Relaxed structures from a DFT study of the asymmetric 46.4° grain boundary (12 -11 5)/(16 -3 -5) (Σ29) in CsCl-type RuAl

They can include metastable forms and reference structures, such as a clean host or a free molecule. Learned potentials proposed many of the starting structures, and made any amorphous part.

A form of the boundary (175 Al and 175 Ru atoms), relaxed in r2SCAN:
350
Lattice="8.9491 0 0.0012 -3.9774 16.9331 -0.0096 4.0204 6.2517 31.218" pbc="T T T"
Al 7.467 1.491 0.067
Ru 0.988 9.953 0.088
Al 4.49 4.47 0.228
Ru -1.994 12.937 0.296
Al 1.491 7.443 0.442
Ru 3.97 15.91 0.457
Ru 4.976 1.954 0.588
Al -1.503 10.422 0.638
Ru 2.008 4.938 0.757
Al 4.467 13.397 0.812
Ru -0.992 7.917 0.966
Al 1.48 16.382 0.975
Al 2.489 2.418 1.134
Al -0.485 5.407 1.231
Ru 4.962 10.891 1.182
Ru 1.99 13.884 1.323
Al 5.478 8.385 1.501
Ru -1.005 16.841 1.497
Ru 0.008 2.891 1.64
Al 2.476 11.367 1.68
Ru 5.975 5.882 1.818
Al -0.512 14.336 1.861
Ru 2.997 8.854 2
Al -3.486 17.308 2.022
Al 6.475 3.357 2.145
Ru -0.005 11.828 2.206
Al 3.477 6.341 2.386
Ru -3.01 14.797 2.402
Ru 6.957 0.837 2.533
Al 0.506 9.321 2.549
Ru 4.002 3.84 2.665
Al 6.461 12.289 2.752
Ru 0.972 6.79 2.875
Al 4.463 1.308 3.034
Al 3.445 15.251 2.972
Ru 6.961 9.78 3.096
Al 1.548 4.307 3.177
Ru 3.985 12.762 3.281
Al 7.44 7.267 3.449
Ru 0.964 15.73 3.448
Ru 1.979 1.768 3.584
Al 4.477 10.245 3.622
Ru 8.01 4.787 3.659
Al 1.505 13.26 3.745
Ru 4.971 7.743 3.974
Al -1.54 16.175 3.983
Al 8.445 2.22 4.102
Ru 2.013 10.75 4.12
Al 5.511 5.245 4.24
Ru -1.013 13.705 4.316
Al 2.452 8.173 4.361
Ru 4.938 16.648 4.495
Ru 5.967 2.703 4.567
Al -0.525 11.196 4.631
Ru 3.004 5.694 4.904
Al 5.432 14.157 4.89
Al 3.528 3.19 5.047
Ru 0.001 8.636 5.005
Al 2.465 17.11 4.984
Ru 5.918 11.632 5.265
Al 0.553 6.173 5.387
Al 6.447 9.092 5.503
Ru -0.039 17.563 5.486
Ru 1.061 3.675 5.579
Ru 2.926 14.605 5.573
Al 3.504 12.132 5.77
Al 7.572 4.109 5.917
Ru 7.039 6.601 6.037
Al 0.442 15.135 5.989
Al -2.571 18.011 6.011
Ru 3.824 9.544 6.134
Ru 1.005 12.671 6.156
Al 4.617 7.036 6.365
Al 1.325 10.159 6.371
Ru 7.843 1.593 6.618
Ru -2.032 15.538 6.555
Ru 5.048 4.549 6.67
Al -1.493 13.106 6.699
Al 5.36 2.011 6.933
Ru 2.25 7.665 6.987
Al 4.497 16.061 6.952
Ru -1.131 10.512 7.086
Ru 2.932 2.51 7.39
Al 2.472 5.139 7.432
Ru 5 13.466 7.425
Al -0.071 7.989 7.46
Ru 1.971 16.523 7.584
Ru 5.302 10.533 7.681
Al 9.361 3.042 7.827
Al -0.519 16.872 7.957
Ru 6.621 8.152 8.147
Ru 6.914 3.836 8.236
Al 0.365 12.082 8.327
Al 2.588 14.085 8.332
Ru 8.906 5.625 8.445
Al 2.61 10.045 8.598
Ru 6.031 17.59 8.613
Ru 0.033 14.454 8.774
Al 4.425 3.767 8.899
Al 4.332 7.954 9.028
Ru 6.872 12.357 9.095
Al 6.477 14.916 9.185
Al 2.7 18.446 9.177
Ru 0.013 9.88 9.269
Al 4.346 12.054 9.38
Ru 2.008 3.671 9.545
Al 6.364 5.913 9.502
Ru 1.876 7.782 9.512
Al 4.237 16.282 9.665
Ru 0.006 18.443 9.787
Al 6.481 9.901 9.962
Ru 1.993 12.058 10.045
Ru 3.855 5.737 10.205
Ru 1.878 16.199 10.17
Al 8.53 3.62 10.253
Al 8.359 7.685 10.315
Ru 3.996 9.893 10.58
Ru 6.027 3.531 10.728
Ru 4.014 14.077 10.702
Al -2.383 18.466 10.798
Al 1.394 5.694 10.904
Al -0.368 11.904 10.884
Al -0.529 16.212 10.945
Ru 5.91 7.741 11.082
Ru 4.049 18.273 11.23
Al 1.549 9.804 11.317
Ru 6.018 11.931 11.381
Al 3.544 3.464 11.528
Al 1.505 14.064 11.507
Ru 7.913 5.593 11.612
Ru 5.969 16.136 11.556
Al 3.431 7.691 11.796
Al 1.55 18.214 11.893
Ru 7.979 9.729 11.997
Al 3.521 11.889 12.128
Ru -1.014 13.99 12.084
Ru 9.973 3.457 12.253
Al 5.433 5.521 12.292
Al 3.474 16.041 12.372
Ru 0.962 7.629 12.47
Al 5.496 9.714 12.694
Ru -0.906 18.161 12.686
Al 7.464 3.347 12.842
Ru 1.059 11.822 12.858
Al 5.471 13.946 12.881
Ru 2.97 5.472 13.01
Ru 1.003 16.01 13.078
Al 7.441 7.55 13.208
Al 5.522 18.081 13.336
Ru 3.014 9.656 13.38
Ru 5.009 3.285 13.533
Al 7.504 11.763 13.509
Ru 2.997 13.865 13.631
Al 9.432 5.456 13.738
Al 7.464 15.924 13.767
Ru 4.97 7.504 13.903
Ru 3.023 18.047 14
Al 0.54 9.598 14.09
Ru 5.008 11.716 14.192
Al 2.539 3.241 14.271
Al 0.479 13.811 14.297
Ru 6.953 5.341 14.398
Ru 5 15.886 14.49
Al 2.489 7.453 14.598
Ru 6.996 9.539 14.79
Al 0.564 17.989 14.751
Ru 8.964 3.174 14.904
Al 2.529 11.631 14.935
Ru 6.97 13.749 15.013
Al 4.479 5.294 15.112
Al 2.515 15.847 15.211
Ru 8.965 7.405 15.323
Ru 7.001 17.923 15.412
Al 4.508 9.488 15.474
Ru 8.973 11.584 15.612
Al 2.509 20.051 15.601
Al 4.488 13.68 15.747
Ru 1.995 5.245 15.809
Ru 0.032 15.763 15.898
Al 6.481 7.321 16.009
Al 4.517 17.874 16.109
Ru 2.026 9.419 16.207
Al 6.468 11.537 16.286
Ru 0.033 19.994 16.317
Ru 2 13.629 16.431
Al 8.432 5.179 16.469
Al 6.508 15.715 16.623
Ru 3.997 7.282 16.73
Ru 2.043 17.827 16.823
Al 8.517 9.357 16.924
Al 6.458 19.927 16.95
Ru 3.988 11.452 17.028
Al 8.456 13.57 17.13
Ru 5.973 5.121 17.221
Ru 4.026 15.664 17.317
Al 1.532 7.244 17.454
Al -0.435 17.712 17.482
Ru 5.999 9.303 17.59
Al 1.493 11.405 17.712
Ru 3.987 19.883 17.688
Ru 5.982 13.512 17.841
Al 3.474 5.087 17.885
Al 1.555 15.618 18.012
Ru 7.993 7.158 18.142
Ru 6.027 17.696 18.211
Al 3.525 9.222 18.339
Ru 7.937 11.346 18.363
Al 1.532 19.821 18.379
Ru 9.902 5.007 18.535
Al 3.5 13.454 18.527
Al 5.522 7.127 18.848
Ru 8.034 15.539 18.751
Al 3.563 17.647 18.929
Ru -0.976 19.711 18.967
Ru 10.01 9.178 19.137
Al 5.475 11.279 19.093
Ru 1.018 13.439 19.224
Al 7.446 4.954 19.328
Al 5.566 15.477 19.424
Ru 1.083 17.575 19.608
Ru 3.027 7.032 19.665
Al 7.491 9.104 19.714
Al 5.452 19.704 19.692
Ru 2.978 11.237 19.84
Al 7.447 13.364 19.903
Ru 4.947 4.895 19.991
Ru 3.086 15.427 20.138
Al 9.525 6.956 20.276
Al 9.365 11.265 20.336
Al 7.603 17.474 20.317
Al 11.38 4.702 20.423
Ru 4.982 9.091 20.519
Ru 2.97 19.637 20.493
Ru 5 13.275 20.641
Al 0.637 15.483 20.906
Ru 5.141 17.431 21.016
Al 0.467 19.548 20.967
Ru 7.118 6.969 21.051
Ru 7.003 11.11 21.176
Al 2.516 13.267 21.259
Ru 8.991 4.725 21.434
Al 4.759 6.886 21.556
Ru 7.12 15.386 21.709
Al 2.632 17.255 21.719
Ru 6.988 19.497 21.675
Al 4.65 11.114 21.841
Al 6.296 4.722 22.043
Al 2.519 8.252 22.036
Ru 8.984 13.288 21.952
Ru 2.124 10.811 22.126
Al 4.665 15.214 22.193
Al 4.571 19.401 22.322
Ru 8.964 8.714 22.446
Ru 2.965 5.578 22.608
Al 6.386 13.123 22.623
Ru 0.091 17.543 22.775
Al 6.409 9.084 22.889
Al 8.631 11.086 22.893
Ru 2.083 19.332 22.985
Ru 2.375 15.016 23.074
Al 9.515 6.296 23.264
Al -0.365 20.127 23.393
Ru 3.695 12.635 23.54
Ru 7.025 6.645 23.637
Ru 3.997 9.702 23.796
Al 9.068 15.179 23.761
Al 6.524 18.029 23.789
Ru 6.065 20.658 23.831
Ru 10.127 12.656 24.134
Ru 6.747 15.503 24.234
Al 4.5 7.107 24.269
Al 3.637 21.157 24.288
Al 10.49 10.062 24.522
Ru 3.948 18.619 24.55
Ru 1.154 21.575 24.602
Ru 11.028 7.63 24.666
Al 7.672 13.009 24.85
Al 4.38 16.132 24.856
Ru 7.991 10.497 25.065
Ru 5.172 13.624 25.087
Al 11.567 5.157 25.209
Al 8.555 8.033 25.231
Ru 1.957 16.567 25.184
Al 1.424 19.059 25.304
Al 5.492 11.036 25.451
Ru 6.07 8.563 25.647
Ru 7.935 19.493 25.642
Ru 9.035 5.605 25.734
Al 2.549 14.076 25.718
Al 8.443 16.995 25.834
Ru 3.079 11.536 25.956
Al 6.532 6.058 26.237
Ru 8.995 14.532 26.216
Al 5.469 19.978 26.174
Al 3.565 9.011 26.331
Ru 5.992 17.474 26.317
Al 9.521 11.972 26.59
Ru 4.059 6.52 26.726
Ru 3.029 20.465 26.654
Ru 10.009 9.463 26.905
Al 6.544 14.995 26.86
Al 3.485 17.923 26.981
Ru 6.983 12.418 27.101
Al 0.551 20.948 27.118
Al 10.536 6.993 27.238
Ru 4.025 15.425 27.246
Al 7.491 9.908 27.476
Al 4.519 12.923 27.599
Ru 0.986 18.381 27.562
Ru 7.018 21.4 27.636
Ru 8.033 7.438 27.773
Al 1.556 15.901 27.772
Ru 5.011 10.406 27.94
Al 7.448 18.861 28.044
Ru 2.036 13.388 28.125
Al 5.551 7.917 28.249
Al 4.533 21.86 28.187
Ru 8.025 16.378 28.346
Al 2.536 10.879 28.468
Ru 4.995 19.328 28.556
Al 8.49 13.847 28.671
Ru 2.039 22.331 28.688
Ru 12.006 8.372 28.819
Al 5.52 16.827 28.834
Ru 9.001 11.34 29.015
Al 2.521 19.811 29.076
Al 12.482 5.861 29.199
Ru 5.999 14.314 29.221
Al 9.508 8.832 29.36
Ru 3.022 17.286 29.403
Al 6.52 11.801 29.541
Ru 8.989 20.277 29.581
Ru 10.001 6.327 29.723
Al 3.518 14.783 29.72
Ru 7.006 9.284 29.898
Ru 4.035 12.277 30.039
Al 9.481 17.761 29.989
Al 6.507 20.75 30.087
Al 7.516 6.786 30.245
Ru 9.989 15.251 30.255
Al 4.529 9.771 30.408
Ru 6.988 18.23 30.464
Al 10.499 12.746 30.583
Ru 4.02 21.214 30.633
Ru 5.026 7.258 30.764
Al 7.505 15.726 30.779
Ru 10.991 10.231 30.925
Al 4.506 18.698 30.993
Ru 8.008 13.215 31.133
Al 1.529 21.677 31.154

A form of the boundary (169 Al and 169 Ru atoms), relaxed in r2SCAN:
338
Lattice="8.9491 0 -0.0016 -3.9774 16.9331 0.0099 4.2482 4.7311 30.2088" pbc="T T T"
Al 4.475 0 0
Ru 3.976 11.43 0.139
Al 1.482 2.986 0.286
Ru 0.999 14.432 0.293
Al 7.459 5.967 0.364
Ru 1.989 0.472 0.499
Al 4.481 8.931 0.525
Al 1.482 11.894 0.624
Ru 7.948 3.452 0.767
Al -1.496 14.895 0.83
Ru 4.972 6.438 0.935
Ru 1.995 9.394 1.027
Al 8.444 0.942 1.093
Ru -0.981 12.388 1.157
Al 5.47 3.917 1.286
Ru 4.949 15.353 1.354
Al 2.474 6.89 1.485
Al -0.504 9.86 1.541
Ru 5.953 1.394 1.629
Al 5.507 12.848 1.672
Ru 2.998 4.403 1.81
Ru -0.017 7.358 1.972
Al 2.455 15.814 1.973
Al 3.455 1.864 2.143
Ru 5.965 10.322 2.098
Ru 3.011 13.318 2.118
Al 0.531 4.879 2.315
Ru -0.01 16.293 2.447
Al 6.446 7.811 2.527
Al 3.483 10.765 2.609
Ru 0.978 2.348 2.684
Al 0.519 13.804 2.695
Ru 6.991 5.344 2.831
Al -2.51 16.766 2.888
Ru 3.98 8.287 3.025
Ru 0.988 11.257 3.064
Al 7.435 2.795 3.222
Ru -1.983 14.273 3.311
Al 4.489 5.795 3.419
Al 1.496 8.75 3.484
Ru 3.932 17.197 3.541
Al -1.459 11.744 3.567
Ru 4.956 3.252 3.715
Al 4.429 14.689 3.784
Ru 1.987 6.274 4.042
Ru -0.992 9.186 4.036
Al 5.417 0.717 4.096
Ru 5.023 12.213 4.1
Al 2.523 3.775 4.211
Al 2.587 12.643 4.373
Al 5.449 9.644 4.546
Ru 1.958 15.15 4.479
Ru 2.902 1.153 4.593
Al -0.48 6.73 4.552
Ru 0.049 4.245 4.742
Al -0.497 15.64 4.907
Al 9.3 1.669 5.046
Ru 6.008 7.145 5.14
Ru 0.082 13.145 5.114
Al 6.518 4.662 5.15
Ru 2.894 10.138 5.156
Ru 5.905 16.104 5.342
Al 3.579 7.671 5.481
Al 0.418 10.622 5.45
Ru 6.844 2.122 5.739
Al 6.509 13.641 5.712
Ru 4.024 5.108 5.921
Ru 6.967 11.102 5.971
Al 3.393 16.589 6.029
Al 4.413 2.51 6.081
Ru 1.086 8.182 6.122
Ru 3.981 13.998 6.32
Al 4.452 11.5 6.4
Ru 1.951 2.881 6.508
Al 1.552 5.636 6.62
Al 7.575 8.524 6.555
Ru 1.952 12.493 6.696
Ru 0.887 16.943 6.728
Al 8.375 3.581 6.955
Al -1.576 17.144 7.088
Ru 5.187 9.221 7.169
Ru 8.064 6.07 7.422
Al -0.53 12.607 7.413
Ru 5.969 4.292 7.587
Ru 5.023 18.113 7.645
Al 1.669 10.286 7.744
Ru 5.314 15.487 7.721
Al 5.491 6.741 7.853
Al 1.591 14.732 7.916
Ru 6.004 12.609 8.017
Al 3.472 4.034 8.055
Al 3.254 8.17 8.194
Al 5.881 1.777 8.262
Ru -0.947 10.337 8.318
Ru -1.024 14.802 8.465
Ru 1.093 3.978 8.7
Ru 0.889 8.075 8.675
Al 3.612 12.541 8.74
Ru 3.076 1.754 8.919
Al 3.481 16.617 9.007
Ru 1.128 12.429 9.232
Ru 3.016 6.011 9.33
Al 5.629 10.389 9.27
Al 7.69 3.901 9.439
Al 7.455 8.127 9.508
Ru 1.05 16.613 9.505
Ru 3.119 10.212 9.724
Al 5.647 14.376 9.787
Al 9.636 1.798 9.947
Ru 5.165 3.819 9.864
Al 7.591 12.349 10.023
Al 0.529 6.003 10.076
Ru 5.01 8.058 10.106
Ru 3.098 14.466 10.142
Al -1.375 16.537 10.332
Al 0.62 10.159 10.421
Ru 7.122 1.678 10.458
Al 2.664 3.762 10.685
Ru 6.997 5.927 10.67
Ru 5.071 12.246 10.788
Al 0.601 14.415 10.758
Al 2.533 7.996 10.929
Ru 5.1 16.479 10.992
Al 0.634 18.564 11.125
Ru 7.107 10.1 11.201
Ru 9.106 3.768 11.43
Al 4.56 5.845 11.418
Al 2.59 12.205 11.373
Ru 9.02 7.961 11.622
Ru 7.157 14.325 11.618
Al 2.591 16.426 11.702
Al 4.592 9.987 11.872
Ru -1.819 18.503 11.896
Al 6.602 3.704 12.038
Ru 0.136 12.167 12.043
Ru 2.09 5.788 12.168
Al 6.531 7.868 12.31
Al 4.608 14.276 12.299
Ru 0.149 16.358 12.406
Ru 2.105 9.978 12.525
Al 4.618 18.455 12.593
Ru 4.136 3.622 12.718
Al 6.621 12.09 12.806
Al 8.518 5.774 12.86
Ru 2.121 14.199 12.923
Ru 4.078 7.806 13.037
Al 6.606 16.31 13.135
Al 8.589 9.946 13.266
Ru 2.121 18.41 13.256
Al 1.658 3.567 13.468
Ru 4.112 12.025 13.478
Ru 6.066 5.68 13.571
Al 1.587 7.774 13.74
Al -0.322 14.134 13.684
Ru 4.118 16.252 13.812
Ru 6.088 9.861 13.96
Al -0.353 18.336 13.986
Ru 8.085 3.522 14.137
Al 1.626 11.975 14.14
Al 3.592 5.601 14.285
Ru 8.048 7.727 14.447
Ru 6.122 14.088 14.364
Al 1.651 16.177 14.519
Al 3.591 9.803 14.639
Ru 6.095 18.289 14.676
Al 5.608 3.458 14.838
Ru 8.099 11.917 14.873
Ru 10.049 5.563 14.971
Al 3.634 14.037 15.038
Al 5.586 7.627 15.179
Ru -0.829 16.101 15.246
Ru 1.121 9.747 15.344
Al 3.612 18.206 15.379
Ru 3.125 3.375 15.541
Al 5.629 11.862 15.578
Al 7.569 5.487 15.698
Ru 1.172 13.937 15.77
Ru 3.097 7.576 15.853
Al 5.628 16.063 15.932
Al 7.594 9.689 16.077
Ru 1.135 18.143 16.08
Al 9.573 3.329 16.231
Ru 3.132 11.803 16.257
Ru 5.102 5.412 16.405
Al 9.541 7.53 16.533
Al 7.633 13.89 16.477
Ru 3.154 15.984 16.647
Ru 5.108 9.639 16.739
Al 7.562 18.097 16.749
Ru 7.099 3.254 16.961
Al 0.631 11.718 16.951
Al 2.614 5.354 17.082
Ru 5.142 13.858 17.18
Ru 7.099 7.465 17.294
Al 2.599 9.575 17.411
Al 0.702 15.89 17.357
Ru 5.084 18.043 17.499
Al 4.602 3.209 17.624
Ru 7.115 11.686 17.692
Ru 9.071 5.306 17.811
Al 4.612 7.388 17.918
Al 2.689 13.796 17.907
Ru 7.13 15.877 18.049
Ru 9.084 9.497 18.174
Al 2.618 17.96 18.179
Ru 11.039 3.161 18.321
Al 4.628 11.677 18.345
Al 6.629 5.238 18.515
Ru 2.063 7.339 18.599
Ru 0.2 13.703 18.595
Al 6.63 9.46 18.844
Al 4.66 15.819 18.799
Ru 0.114 17.896 18.787
Ru 2.113 11.564 19.016
Al 8.586 3.1 19.092
Ru 4.12 5.185 19.225
Al 6.687 13.668 19.288
Ru 4.149 9.418 19.429
Al 8.619 7.249 19.459
Ru 2.223 15.737 19.547
Al 6.556 17.902 19.532
Al 8.6 11.505 19.796
Ru 2.098 19.986 19.759
Al 10.595 5.127 19.885
Ru 6.122 7.198 20.075
Ru 4.21 13.606 20.111
Al 8.691 15.662 20.141
Al 1.628 9.315 20.194
Al -0.416 19.866 20.27
Al 3.573 7.289 20.43
Ru 4.055 17.845 20.353
Ru 6.1 11.452 20.493
Ru 8.169 5.051 20.712
Al 1.765 13.537 20.709
Al 1.53 17.763 20.778
Al 3.59 11.275 20.947
Ru 6.204 15.653 20.887
Ru 8.092 9.235 20.985
Al 5.739 5.047 21.21
Ru 6.144 19.91 21.298
Al 5.607 9.124 21.477
Ru 8.331 13.59 21.542
Ru 8.127 17.687 21.517
Ru 10.244 6.862 21.752
Ru 10.167 11.327 21.899
Al 5.966 13.494 22.023
Al 3.339 19.888 21.955
Ru 3.216 9.055 22.2
Al 5.747 17.631 22.162
Al 7.629 6.932 22.301
Al 3.729 14.923 22.364
Ru 3.906 6.177 22.496
Al 7.551 11.378 22.473
Ru 4.197 3.551 22.573
Ru 3.251 17.372 22.63
Al 9.75 9.057 22.804
Ru 1.156 15.594 22.795
Ru 4.033 12.443 23.049
Al 10.796 4.521 23.129
Al 0.845 18.083 23.262
Ru 8.333 4.721 23.489
Ru 7.268 9.172 23.521
Al 7.668 16.028 23.597
Al 1.645 13.14 23.662
Ru 7.268 18.783 23.709
Al 4.768 10.164 23.817
Ru 5.238 7.666 23.897
Ru 8.134 13.482 24.095
Al 4.807 19.154 24.136
Al 5.827 5.075 24.188
Ru 2.253 10.563 24.246
Ru 5.196 16.556 24.296
Al 2.711 8.023 24.505
Ru 2.376 19.542 24.478
Al 5.64 13.993 24.736
Al 8.801 11.042 24.767
Ru 3.315 5.56 24.875
Ru 9.138 8.519 25.103
Ru 6.326 11.526 25.061
Ru 3.212 14.519 25.077
Al 2.702 17.002 25.067
Al -0.08 19.995 25.171
Al 9.717 6.025 25.31
Ru 9.171 17.42 25.475
Ru 6.318 20.511 25.624
Ru 7.261 6.515 25.738
Al 3.771 12.02 25.671
Al 9.7 14.934 25.665
Al 6.633 9.021 25.844
Al 6.697 17.889 26.006
Ru 4.196 9.451 26.117
Al 3.802 20.947 26.121
Ru 10.212 12.478 26.182
Ru 7.233 15.391 26.175
Al 4.791 6.975 26.433
Ru 4.263 18.413 26.502
Ru 5.288 4.467 26.676
Al 10.679 9.921 26.65
Al 7.724 12.915 26.733
Al 4.73 15.869 26.798
Ru 11.203 7.392 26.906
Al 1.785 18.869 26.995
Ru 8.232 10.407 27.153
Ru 5.24 13.377 27.192
Al 11.73 4.898 27.329
Ru 2.229 16.32 27.386
Al 8.701 7.86 27.522
Ru 8.242 19.316 27.533
Al 5.737 10.899 27.608
Al 2.773 13.853 27.69
Ru 9.23 5.371 27.77
Al 8.689 16.785 27.902
Ru 6.209 8.346 28.099
Ru 3.255 11.342 28.119
Al 5.765 19.8 28.074
Al 6.765 5.85 28.244
Ru 9.237 14.306 28.245
Ru 6.221 17.261 28.407
Al 3.713 8.816 28.545
Ru 3.267 20.27 28.588
Al 9.723 11.804 28.676
Al 6.746 14.774 28.732
Ru 4.271 6.311 28.863
Al 3.75 17.747 28.931
Ru 10.201 9.277 29.06
Al 0.776 20.722 29.124
Ru 7.225 12.27 29.19
Ru 4.248 15.226 29.282
Al 10.716 6.769 29.387
Ru 1.272 18.213 29.45
Al 7.738 9.77 29.593
Al 4.739 12.733 29.692
Ru 7.231 21.192 29.718
Ru 8.221 7.232 29.925
Al 1.761 15.698 29.853
Al 7.738 18.679 29.931
Ru 5.244 10.234 30.078
Ru 2.259 13.198 30.209
